Relaxed structures: P3121 BaZnO2(0001) on R-3m Sb2Te3(0001)

4 cells of BaZnO2(0001) on 7 of Sb2Te3(0001), with [1-210] along [41-50]; the film is strained by −3.4% and −3.4% in the plane and +3.9% along its normal. The learned potential PET-MAD placed the film on the substrate, for up to three pairs of terminations. DFT then relaxed up to 6 Å on each side of the interface, with the rest of the substrate held and the rest of the film rigid, and the same atoms of each slab alone.

The interface (36 Ba, 72 O, 42 Sb, 63 Te and 36 Zn atoms), relaxed in r2SCAN+rVV10:
249
Lattice="-2.141 11.1251 0 -8.5641 -7.4168 0 0 0 64" pbc="T T F"
Te -6.418 -3.708 6.641
Te -8.559 0 6.641
Te -4.277 0 6.641
Te -10.7 3.709 6.641
Te -6.418 3.709 6.641
Te -2.136 3.709 6.641
Te -4.277 7.417 6.641
Sb -8.56 -2.469 8.332
Sb -4.278 -2.469 8.332
Sb -6.419 1.239 8.332
Sb -2.137 1.239 8.332
Sb -8.56 4.948 8.332
Sb -4.278 4.948 8.332
Sb -2.137 8.656 8.332
Te -8.562 -4.942 10.304
Te -6.421 -1.234 10.304
Te -2.139 -1.234 10.304
Te -8.562 2.474 10.304
Te -4.28 2.474 10.304
Te -6.421 6.183 10.304
Te -2.139 6.183 10.304
Sb -6.423 -3.708 12.271
Sb -8.564 0 12.271
Sb -4.282 0 12.271
Sb 0 0 12.271
Sb -6.423 3.708 12.271
Sb -2.141 3.708 12.271
Sb -4.282 7.417 12.271
Te -8.564 -2.472 13.973
Te -4.282 -2.472 13.973
Te -6.423 1.236 13.973
Te -2.141 1.236 13.973
Te -8.564 4.944 13.973
Te -4.282 4.944 13.973
Te -2.141 8.653 13.973
Te -8.564 -4.945 17.001
Te -6.423 -1.236 17.001
Te -2.141 -1.236 17.001
Te -8.564 2.472 17.001
Te -4.282 2.472 17.001
Te -6.423 6.181 17.001
Te -2.141 6.181 17.001
Sb -6.423 -3.708 18.703
Sb -8.564 0 18.703
Sb -4.282 0 18.703
Sb 0 0 18.703
Sb -6.423 3.708 18.703
Sb -2.141 3.708 18.703
Sb -4.282 7.417 18.703
Te -8.564 -2.472 20.676
Te -4.282 -2.472 20.676
Te -6.423 1.236 20.676
Te -2.141 1.236 20.676
Te -8.564 4.944 20.676
Te -4.282 4.944 20.676
Te -2.141 8.653 20.676
Sb -8.564 -4.945 22.65
Sb -6.423 -1.236 22.65
Sb -2.141 -1.236 22.65
Sb -8.564 2.472 22.65
Sb -4.282 2.472 22.65
Sb -6.423 6.181 22.65
Sb -2.141 6.181 22.65
Te -6.423 -3.708 24.351
Te -8.564 0 24.351
Te -4.282 0 24.351
Te 0 0 24.351
Te -6.423 3.708 24.351
Te -2.141 3.708 24.351
Te -4.282 7.417 24.351
Te -8.564 -2.472 27.38
Te -4.282 -2.472 27.38
Te -6.423 1.236 27.38
Te -2.141 1.236 27.38
Te -8.564 4.944 27.38
Te -4.282 4.944 27.38
Te -2.141 8.653 27.38
Sb -8.564 -4.945 29.081
Sb -6.423 -1.236 29.081
Sb -2.141 -1.236 29.081
Sb -8.564 2.472 29.081
Sb -4.282 2.472 29.081
Sb -6.423 6.181 29.081
Sb -2.141 6.181 29.081
Te -6.447 -3.67 31.072
Te -8.56 -0.005 31.055
Te -4.29 -0.019 31.062
Te -10.699 3.684 31.071
Te -6.393 3.721 31.069
Te -2.132 3.733 31.08
Te -4.295 7.415 31.094
Sb -2.149 1.234 32.916
Sb -8.525 4.998 32.929
Sb -6.447 1.226 33.038
Sb -4.302 -2.489 33.057
Sb -2.11 8.477 33.097
Sb -8.694 -2.347 33.245
Sb -4.147 5.008 33.153
Te -8.611 -4.948 34.644
Te -2.087 -1.254 34.645
Te -4.278 2.447 34.698
Te -8.56 2.518 34.651
Te -6.42 -1.2 34.842
Te -6.403 6.173 34.756
Te -2.032 6.271 35.409
O -1.904 6.453 37.495
Ba -6.925 -4.665 37.815
O -5.339 -2.595 37.877
Ba -3.465 -0.863 37.936
Ba -8.544 0.977 37.92
Ba -3.945 4.419 37.88
O -3.647 1.655 38.379
O -8.945 3.371 38.382
O -5.228 6.071 38.974
Zn -4.324 -3.677 39.104
O -8.479 -3.34 39.059
Zn -1.091 5.505 39.091
Zn -10.508 3.488 39.32
Zn -5.141 1.673 39.411
O -1.461 -0.939 39.656
O -6.755 0.88 39.738
O -2.636 4.817 40.022
O -5.772 -4.501 40.147
Ba -6.588 -1.847 40.186
O -9.314 -0.28 40.224
Ba -3.414 7.467 40.188
Ba -1.913 2.273 40.304
O -3.945 -2.156 40.419
Ba -7.36 4.123 40.358
O -8.185 -6.236 40.672
O -5.023 3.106 40.705
Zn -2.702 -1.028 41.293
Zn -8.09 0.783 41.276
Zn -7.165 -4.836 41.464
Zn -3.914 4.439 41.469
O -2.887 0.58 42.263
O -8.252 2.38 42.282
O -7.362 -3.222 42.429
O -4.103 6.079 42.391
Ba -1.043 5.423 42.514
Ba -6.407 7.254 42.515
O -7.178 -0.293 42.72
Ba -5.308 1.511 42.702
O -3.913 8.997 42.728
Ba -2.079 10.801 42.706
O -2.724 3.507 42.831
O -8.122 5.337 42.846
Zn -6.673 -1.841 43.712
Zn -2.391 1.868 43.712
Zn -7.744 3.722 43.712
Zn -3.461 7.43 43.712
O -5.135 -2.452 44.621
O -0.853 1.256 44.621
O -6.205 3.111 44.621
O -1.923 6.819 44.621
Ba -7.315 -4.683 44.88
Ba -3.033 -0.975 44.88
Ba -8.386 0.88 44.88
Ba -4.104 4.588 44.88
O -8.033 -2.204 45.135
O -3.751 1.504 45.135
O -9.104 3.358 45.135
O -4.822 7.067 45.135
Zn -8.566 -7.332 46.031
Zn -4.284 -3.624 46.031
Zn -9.636 -1.77 46.031
Zn -5.354 1.938 46.031
O -5.578 -4.653 46.946
O -1.296 -0.944 46.946
O -6.649 0.91 46.946
O -2.366 4.618 46.946
Ba -6.423 -1.647 47.201
Ba -2.141 2.062 47.201
Ba -7.493 3.916 47.201
Ba -3.211 7.624 47.201
O -8.193 -5.977 47.455
O -3.911 -2.268 47.455
O -9.264 -0.414 47.455
O -4.982 3.294 47.455
Zn -7.02 -4.801 48.351
Zn -2.738 -1.092 48.351
Zn -8.09 0.762 48.351
Zn -3.808 4.471 48.351
O -7.261 -3.163 49.262
O -2.978 0.546 49.262
O -8.331 2.4 49.262
O -4.049 6.108 49.262
Ba -5.309 1.626 49.523
Ba -1.027 5.335 49.523
Ba -6.379 7.189 49.523
Ba -2.097 10.897 49.523
O -7.103 -0.236 49.781
O -2.821 3.473 49.781
O -8.173 5.327 49.781
O -3.891 9.035 49.781
Zn -6.673 -1.841 50.675
Zn -2.391 1.868 50.675
Zn -7.744 3.722 50.675
Zn -3.461 7.43 50.675
O -5.135 -2.452 51.584
O -0.853 1.256 51.584
O -6.205 3.111 51.584
O -1.923 6.819 51.584
Ba -7.315 -4.683 51.843
Ba -3.033 -0.975 51.843
Ba -8.386 0.88 51.843
Ba -4.104 4.588 51.843
O -8.033 -2.204 52.098
O -3.751 1.504 52.098
O -9.104 3.358 52.098
O -4.822 7.067 52.098
Zn -8.546 -7.293 53.061
Zn -4.236 -3.624 53.061
Zn -9.588 -1.77 53.061
Zn -5.335 1.978 53.061
Ba -6.324 -1.519 53.944
Ba -3.113 7.752 53.944
O -5.576 -4.477 54.009
Ba -2.103 2.267 53.987
Ba -7.456 4.121 53.987
O -2.365 4.794 54.009
O -1.315 -0.796 54.076
O -6.667 1.058 54.076
O -8.04 -5.822 54.249
O -4.828 3.449 54.249
O -3.832 -2.212 54.462
O -9.184 -0.357 54.462
Zn -2.881 -0.9 55.42
Zn -8.233 0.955 55.42
Zn -7.618 -4.628 55.712
Zn -4.407 4.643 55.712
O -3.287 0.859 56.004
O -8.639 2.714 56.004
O -7.001 -2.785 56.147
O -3.789 6.486 56.147
O -0.869 2.78 56.44
O -6.222 4.634 56.44
Ba -4.668 -4.037 56.464
Ba -0.184 0.156 56.519
Ba -5.536 2.01 56.519
Ba -1.456 5.234 56.464
Zn -7.079 -1.289 57.048
Zn -2.555 2.274 57.026
Zn -7.908 4.128 57.026
Zn -3.867 7.982 57.048
O -6.765 -5.486 57.25
O -2.093 -1.471 57.234
O -7.445 0.384 57.234
O -3.553 3.784 57.25

The strained slab of P3121 BaZnO2(0001) alone (36 Ba, 72 O and 36 Zn atoms), relaxed in r2SCAN+rVV10:
144
Lattice="-2.141 11.1251 0 -8.5641 -7.4168 0 0 0 33.6" pbc="T T F"
Ba -6.957 -4.641 7.102
O -5.288 -2.632 7.088
Ba -3.745 4.63 7.102
O -2.076 6.639 7.089
Ba -3.422 -0.924 7.257
Ba -8.775 0.931 7.257
O -3.66 1.607 7.552
O -9.013 3.462 7.552
O -8.488 -3.274 8.249
O -5.276 5.996 8.249
Zn -4.325 -3.705 8.376
Zn -1.113 5.566 8.376
Zn -5.157 1.699 8.598
Zn -10.509 3.553 8.598
O -1.431 -0.953 8.937
O -6.784 0.901 8.937
O -5.814 -4.502 9.37
Ba -6.598 -1.83 9.447
O -2.603 4.769 9.37
Ba -3.386 7.441 9.447
Ba -1.971 2.261 9.574
Ba -7.323 4.115 9.574
O -3.936 -2.145 9.65
O -9.288 -0.291 9.65
O -8.217 -6.206 9.967
O -5.005 3.065 9.967
Zn -2.679 -1.054 10.573
Zn -8.031 0.8 10.573
Zn -7.144 -4.845 10.751
Zn -3.932 4.426 10.751
O -2.858 0.56 11.538
O -8.21 2.414 11.538
O -7.325 -3.21 11.686
O -4.113 6.061 11.686
Ba -9.6 -2.014 11.789
Ba -6.388 7.257 11.789
O -7.115 -0.282 12.012
Ba -5.268 1.518 11.976
Ba -10.621 3.372 11.976
O -3.903 8.989 12.012
O -2.738 3.485 12.114
O -8.091 5.339 12.114
Zn -6.65 -1.847 12.988
Zn -2.368 1.861 12.988
Zn -7.721 3.715 12.988
Zn -3.438 7.423 12.988
O -5.112 -2.459 13.898
O -0.83 1.25 13.898
O -6.182 3.104 13.898
O -1.9 6.812 13.898
Ba -7.292 -4.69 14.157
Ba -3.01 -0.982 14.157
Ba -8.363 0.873 14.157
Ba -4.081 4.581 14.157
O -8.01 -2.211 14.411
O -3.728 1.497 14.411
O -9.081 3.352 14.411
O -4.799 7.06 14.411
Zn -8.543 -7.339 15.307
Zn -4.261 -3.631 15.307
Zn -9.613 -1.777 15.307
Zn -5.331 1.932 15.307
O -5.555 -4.66 16.222
O -1.273 -0.951 16.222
O -6.626 0.903 16.222
O -2.344 4.612 16.222
Ba -6.4 -1.654 16.478
Ba -2.118 2.055 16.478
Ba -7.47 3.909 16.478
Ba -3.188 7.617 16.478
O -8.17 -5.984 16.732
O -3.888 -2.275 16.732
O -9.241 -0.421 16.732
O -4.959 3.287 16.732
Zn -6.997 -4.807 17.627
Zn -2.715 -1.099 17.627
Zn -8.068 0.755 17.627
Zn -3.785 4.464 17.627
O -7.238 -3.17 18.538
O -2.956 0.539 18.538
O -8.308 2.393 18.538
O -4.026 6.101 18.538
Ba -9.568 -2.089 18.799
Ba -5.286 1.619 18.799
Ba -10.639 3.474 18.799
Ba -6.356 7.182 18.799
O -7.08 -0.242 19.058
O -2.798 3.466 19.058
O -8.15 5.32 19.058
O -3.868 9.028 19.058
Zn -6.65 -1.847 19.951
Zn -2.368 1.861 19.951
Zn -7.721 3.715 19.951
Zn -3.438 7.423 19.951
O -5.112 -2.459 20.861
O -0.83 1.25 20.861
O -6.182 3.104 20.861
O -1.9 6.812 20.861
Ba -7.292 -4.69 21.12
Ba -3.01 -0.982 21.12
Ba -8.363 0.873 21.12
Ba -4.081 4.581 21.12
O -8.01 -2.211 21.375
O -3.728 1.497 21.375
O -9.081 3.352 21.375
O -4.799 7.06 21.375
Zn -8.523 -7.3 22.338
Zn -4.213 -3.631 22.337
Zn -9.565 -1.777 22.337
Zn -5.312 1.971 22.338
Ba -6.301 -1.526 23.221
Ba -3.09 7.745 23.221
O -5.553 -4.484 23.285
Ba -2.08 2.26 23.264
Ba -7.433 4.114 23.264
O -2.342 4.787 23.285
O -1.292 -0.803 23.352
O -6.644 1.051 23.352
O -8.017 -5.829 23.525
O -4.805 3.442 23.525
O -3.809 -2.218 23.739
O -9.161 -0.364 23.739
Zn -2.858 -0.907 24.696
Zn -8.21 0.948 24.696
Zn -7.595 -4.635 24.988
Zn -4.384 4.636 24.988
O -3.264 0.853 25.28
O -8.617 2.707 25.28
O -6.978 -2.792 25.423
O -3.767 6.479 25.423
O -0.846 2.773 25.716
O -6.199 4.627 25.716
Ba -1.433 5.227 25.74
Ba -6.786 7.081 25.74
Ba -0.161 0.149 25.796
Ba -5.513 2.003 25.796
Zn -7.056 -1.296 26.324
Zn -2.532 2.267 26.303
Zn -7.885 4.121 26.303
Zn -3.844 7.975 26.324
O -6.742 -5.493 26.526
O -2.07 -1.478 26.51
O -7.422 0.377 26.51
O -3.53 3.778 26.526
